Relaxed surfaces of AsFrKRb (F-43m)

Miller indices refer to the conventional cell with roughly a = 8.5 Å. A slab's termination, or an adsorbate's site, needn't be the most stable one. Unless it was free, the lattice is the bulk crystal's, which may come from another functional.

A (100) slab (8 As, 8 Fr, 8 K and 8 Rb atoms), relaxed in r2SCAN with the first 20 atoms held:
32
Lattice="8.523 0 0 0 8.523 0 0 0 33.746" pbc="T T F"
K 2.131 2.131 12.612
Rb 6.392 2.131 12.612
Rb 2.131 6.392 12.612
K 6.392 6.392 12.612
Fr 0 0 14.742
As 4.262 0 14.742
As 0 4.262 14.742
Fr 4.262 4.262 14.742
Rb 2.131 2.131 16.873
K 6.392 2.131 16.873
K 2.131 6.392 16.873
Rb 6.392 6.392 16.873
As 0 0 19.004
Fr 4.262 0 19.004
Fr 0 4.262 19.004
As 4.262 4.262 19.004
K 2.131 2.131 21.135
Rb 6.392 2.131 21.135
Rb 2.131 6.392 21.135
K 6.392 6.392 21.135
Rb 2.131 2.131 8.834
K 2.131 6.392 9.067
Fr 7.229 4.283 9.215
Fr 5.555 8.502 9.215
As 4.151 4.272 10.622
As 0.11 8.513 10.622
As 4.372 0.01 23.124
As 8.413 4.251 23.124
Fr 1.294 0.021 24.531
Fr 2.968 4.24 24.531
K 6.392 2.131 24.679
Rb 6.392 6.392 24.912

A (100) slab (4 As, 4 Fr, 4 K and 4 Rb atoms), relaxed in r2SCAN with the first 8 atoms held:
16
Lattice="6.0267 0 0 0 6.0267 0 0 0 31.6153" pbc="T T F"
K 3.013 0 12.612
Rb 0 3.013 12.612
As 0 0 14.742
Fr 3.013 3.013 14.742
Rb 3.013 0 16.873
K 0 3.013 16.873
Fr 0 0 19.004
As 3.013 3.013 19.004
Rb 3.013 0 7.947
K 0 3.013 8.288
As 3.013 3.013 10.345
Fr 0 0 10.624
K 3.013 0 21.34
Rb 0 3.013 21.294
As 0 0 22.908
Fr 3.013 3.013 24.193

A (311) slab (6 As, 6 Fr, 6 K and 6 Rb atoms), relaxed in r2SCAN with the first 10 atoms held:
24
Lattice="6.0267 0 0 -3.0133 9.9941 0 0 0 31.4762" pbc="T T F"
Fr 0 7.268 12.847
Rb 0 3.634 13.49
As 0 0 14.132
K 3.013 6.36 14.774
Fr 3.013 2.726 15.417
Rb 0 9.086 16.059
As 0 5.451 16.702
K 0 1.817 17.344
Fr 3.013 8.177 17.987
Rb 3.013 4.543 18.629
Rb 0 9.239 6.39
Rb 3.013 6.804 9.425
As 0 8.441 9.44
K 0 4.829 10.003
Fr 0 0.62 10.117
As 3.013 4.331 11.853
K 3.013 0.941 12.147
As 3.013 1.012 19.468
K 0 7.643 20.216
Fr 0 3.954 20.419
Rb 3.013 9.834 21.495
As 3.013 6.267 21.679
K 3.013 2.939 22.418
Fr 0 6.617 24.026

A (331) slab (7 As, 7 Fr, 7 K and 7 Rb atoms), relaxed in r2SCAN with the first 10 atoms held:
28
Lattice="6.0267 0 0 3.0133 13.1348 0 0 0 29.8983" pbc="T T F"
K 3.013 11.752 12.749
As 6.027 9.678 13.238
Rb 3.013 7.604 13.727
Fr 6.027 5.53 14.216
K 3.013 3.457 14.705
As 6.027 1.383 15.194
Rb 6.027 12.444 15.682
Fr 3.013 10.37 16.171
K 6.027 8.296 16.66
As 3.013 6.222 17.149
Rb 6.027 12.234 7.733
Fr 6.027 4.514 8.35
K 3.013 2.369 9.18
As 6.027 0.385 9.33
Fr 3.013 9.491 9.903
As 3.013 5.151 11.035
K 6.027 7.147 11.038
Fr 3.013 0.103 11.921
Rb 6.027 2.753 11.87
Rb 6.027 3.974 17.526
Fr 3.013 2.158 18.529
As 6.026 10.885 18.821
K 3.013 12.942 18.871
Rb 3.012 9.06 19.672
Fr 6.025 6.27 20.275
As 6.026 2.498 20.919
Rb 6.026 12.73 21.656
K 3.012 3.36 22.258

A (111) slab (3 As, 3 Fr, 3 K and 3 Rb atoms), relaxed in r2SCAN with the first 4 atoms held:
12
Lattice="6.0267 0 0 -3.0133 5.2193 0 0 0 30.2321" pbc="T T F"
Fr 3.013 1.74 13.271
K 0 0 14.501
As 0 3.48 15.731
Rb 3.013 1.74 16.961
Fr 0 3.48 7.716
K 3.013 1.74 9.592
As 0 0 10.286
Rb 0 3.48 11.683
Fr 0 0 18.449
K 0 3.48 20.232
As 3.013 1.74 20.579
Rb 0 0 22.322
